Relaxed surfaces of Zr5SiSb3 (P63/mcm)

Miller indices refer to the conventional cell with roughly a = 8.6 Å, c = 5.8 Å. A slab's termination, or an adsorbate's site, needn't be the most stable one. Unless it was free, the lattice is the bulk crystal's, which may come from another functional.

A (10-10) slab (12 Sb, 4 Si and 20 Zr atoms), relaxed in r2SCAN:
36
Lattice="5.8366 0 0 0 8.6418 0 0 0 28.4013" pbc="T T F"
Sb 1.459 2.519 7.401
Sb 4.377 6.123 7.401
Zr 0 0 8.099
Zr 2.918 0 8.099
Zr 4.377 3.165 8.486
Zr 1.459 5.477 8.486
Si 0 4.321 10.4
Si 2.918 4.321 10.4
Sb 4.377 0.927 10.497
Zr 1.459 2.06 10.457
Zr 4.377 6.582 10.457
Sb 1.459 7.715 10.497
Zr 4.377 3.212 12.392
Zr 1.459 5.43 12.392
Zr 0 0 12.977
Zr 2.918 0 12.977
Sb 1.459 2.61 13.413
Sb 4.377 6.032 13.413
Sb 4.377 1.711 14.988
Sb 1.459 6.931 14.988
Zr 0 4.321 15.424
Zr 2.918 4.321 15.424
Zr 1.459 1.109 16.01
Zr 4.377 7.533 16.01
Zr 4.377 2.261 17.944
Sb 1.459 3.394 17.904
Sb 4.377 5.248 17.904
Zr 1.459 6.381 17.944
Si 0 0 18.001
Si 2.918 0 18.001
Zr 1.459 1.156 19.915
Zr 4.377 7.486 19.915
Zr 0 4.321 20.302
Zr 2.918 4.321 20.302
Sb 4.377 1.802 21
Sb 1.459 6.84 21

A (11-20) slab (18 Sb, 6 Si and 30 Zr atoms), relaxed in r2SCAN:
54
Lattice="5.8366 0 0 0 14.968 0 0 0 28.1349" pbc="T T F"
Zr 4.377 0 7.821
Sb 4.377 2.995 7.984
Sb 4.377 11.973 7.984
Zr 1.459 2.179 8.723
Zr 1.459 12.789 8.723
Sb 4.377 7.484 8.757
Si 0.226 0 9.679
Si 2.692 0 9.679
Zr 2.928 4.991 9.786
Zr 5.827 4.991 9.786
Zr 2.928 9.977 9.786
Zr 5.827 9.977 9.786
Sb 1.459 7.484 10.516
Zr 4.377 1.873 10.822
Zr 4.377 13.095 10.822
Sb 1.459 2.972 11.474
Sb 1.459 11.996 11.474
Zr 4.377 7.484 11.808
Zr 1.459 0 12.042
Sb 4.377 4.507 12.362
Sb 4.377 10.461 12.362
Zr 1.459 5.55 12.939
Zr 1.459 9.418 12.939
Sb 4.377 0 13.1
Zr 0 2.47 14.067
Zr 2.918 2.47 14.067
Si 0 7.484 14.067
Si 2.918 7.484 14.067
Zr 0 12.498 14.067
Zr 2.918 12.498 14.067
Sb 1.459 0 15.035
Zr 4.377 5.55 15.195
Zr 4.377 9.418 15.195
Sb 1.459 4.507 15.773
Sb 1.459 10.461 15.773
Zr 4.377 0 16.093
Zr 1.459 7.484 16.327
Sb 4.377 2.972 16.661
Sb 4.377 11.996 16.661
Zr 1.459 1.873 17.313
Zr 1.459 13.095 17.313
Sb 4.377 7.484 17.619
Zr 0.01 4.991 18.349
Zr 2.909 4.991 18.349
Zr 0.01 9.977 18.349
Zr 2.909 9.977 18.349
Si 3.145 0 18.456
Si 5.61 0 18.456
Zr 4.377 2.179 19.412
Sb 1.459 7.484 19.378
Zr 4.377 12.789 19.412
Sb 1.459 2.995 20.151
Sb 1.459 11.973 20.151
Zr 1.459 0 20.314

A (21-30) slab (24 Sb, 8 Si and 40 Zr atoms), relaxed in r2SCAN:
72
Lattice="5.8366 0 0 0 22.8641 0 0 0 27.9591" pbc="T T F"
Sb 4.377 19.026 7.459
Zr 4.377 16.021 7.835
Zr 1.459 18.296 8.35
Sb 4.377 13.076 8.545
Zr 0.018 21.204 8.978
Zr 2.901 21.204 8.978
Zr 1.459 14.002 9.13
Sb 1.459 0.94 9.162
Si 0.222 16.325 9.67
Si 2.696 16.325 9.67
Sb 4.377 8.767 10.12
Sb 4.377 4.262 10.284
Zr 4.377 1.19 10.443
Zr 4.377 18.379 10.459
Zr 2.929 11.408 10.669
Zr 5.826 11.408 10.669
Zr 1.459 3.428 11.048
Sb 1.459 19.517 10.953
Zr 4.377 14.694 11.124
Sb 4.377 21.245 11.535
Zr 2.939 6.522 11.648
Zr 5.816 6.522 11.648
Sb 1.459 9.106 11.89
Zr 1.459 22.308 11.885
Sb 1.459 13.688 11.972
Zr 1.459 16.723 12
Si 0.117 1.666 12.559
Si 2.801 1.666 12.559
Sb 4.377 16.963 13.03
Zr 4.377 9.36 13.101
Sb 4.377 12.382 13.1
Zr 4.377 3.726 13.308
Zr 2.921 19.578 13.573
Zr 5.834 19.578 13.573
Sb 1.459 4.864 13.668
Zr 1.459 11.409 13.918
Zr 4.377 0.023 14.041
Sb 4.377 6.568 14.291
Zr 0.002 14.718 14.386
Zr 2.916 14.718 14.386
Zr 1.459 7.706 14.651
Zr 1.459 2.072 14.858
Sb 1.459 17.333 14.929
Sb 1.459 21.914 14.86
Si 3.036 9.766 15.4
Si 5.719 9.766 15.4
Zr 4.377 17.573 15.959
Sb 4.377 20.608 15.987
Sb 4.377 2.326 16.07
Zr 4.377 11.988 16.074
Zr 0.02 4.91 16.311
Zr 2.898 4.91 16.311
Sb 1.459 13.051 16.424
Zr 1.459 19.603 16.836
Zr 4.377 8.004 16.911
Sb 4.377 14.779 17.006
Zr 0.01 0.024 17.291
Zr 2.908 0.024 17.291
Zr 1.459 10.243 17.516
Zr 1.459 15.917 17.5
Sb 1.459 7.17 17.675
Sb 1.459 2.665 17.839
Si 3.141 17.972 18.289
Si 5.614 17.972 18.289
Sb 4.377 10.492 18.797
Zr 4.377 20.294 18.829
Zr 2.936 13.092 18.981
Zr 5.819 13.092 18.981
Sb 1.459 21.22 19.415
Zr 4.377 16 19.609
Zr 1.459 18.275 20.124
Sb 1.459 15.271 20.5

A (0001) slab (24 Sb, 8 Si and 40 Zr atoms), relaxed in r2SCAN:
72
Lattice="8.6418 0 0 0 14.968 0 0 0 26.6733" pbc="T T F"
Zr 8.633 4.986 7.676
Si 4.364 7.489 7.734
Zr 4.332 12.484 7.687
Sb 3.373 0.044 8.664
Sb 6.932 2.872 8.653
Sb 2.609 4.424 8.687
Sb 7.795 7.512 8.716
Sb 2.549 10.51 8.716
Sb 6.996 12.06 8.681
Zr 5.543 5.545 9.105
Zr 2.107 7.397 9.128
Zr 5.371 9.522 9.113
Zr 1.067 1.915 9.228
Zr 1.135 13.091 9.229
Zr 6.38 14.93 9.214
Zr 0.004 9.997 10.246
Zr 4.313 2.476 10.262
Si 4.351 7.483 10.448
Zr 0.007 4.95 10.451
Zr 4.315 12.514 10.459
Si 8.614 0.001 10.555
Sb 6.007 4.494 11.836
Sb 0.905 7.506 11.83
Sb 6.058 10.446 11.837
Sb 5.204 0.032 11.89
Zr 7.507 1.972 11.939
Sb 1.739 2.951 11.887
Zr 3.191 5.519 11.872
Zr 6.6 7.48 11.881
Zr 3.194 9.448 11.878
Sb 1.697 11.989 11.885
Zr 7.5 13.004 11.941
Zr 2.263 14.962 11.932
Zr 4.322 2.495 13.332
Zr 8.64 4.989 13.341
Si 4.327 7.482 13.298
Zr 8.64 9.976 13.309
Si 8.636 0.002 13.375
Zr 4.323 12.477 13.364
Zr 5.455 5.512 14.735
Zr 2.058 7.49 14.741
Zr 5.463 9.448 14.732
Zr 6.363 0.004 14.792
Zr 1.13 1.965 14.801
Sb 6.955 2.99 14.837
Sb 2.582 4.533 14.787
Sb 7.759 7.452 14.783
Sb 2.624 10.463 14.788
Sb 6.905 12.006 14.836
Zr 1.127 13.004 14.796
Sb 3.416 14.946 14.843
Si 4.348 7.483 16.118
Si 8.612 0.001 16.225
Zr 4.314 2.534 16.222
Zr 0.006 9.938 16.215
Zr 0.008 5.008 16.412
Zr 4.317 12.455 16.427
Zr 3.254 5.569 17.446
Zr 3.186 9.361 17.444
Zr 2.214 0.087 17.545
Zr 6.582 7.522 17.459
Zr 7.42 1.939 17.568
Zr 7.592 12.93 17.56
Sb 1.712 3.06 17.986
Sb 6.031 4.612 18.021
Sb 0.948 7.44 18.01
Sb 5.967 10.392 17.992
Sb 1.772 11.942 17.958
Sb 5.168 14.94 17.957
Si 8.598 14.963 18.94
Zr 4.33 2.498 18.997
Zr 8.63 9.968 18.986
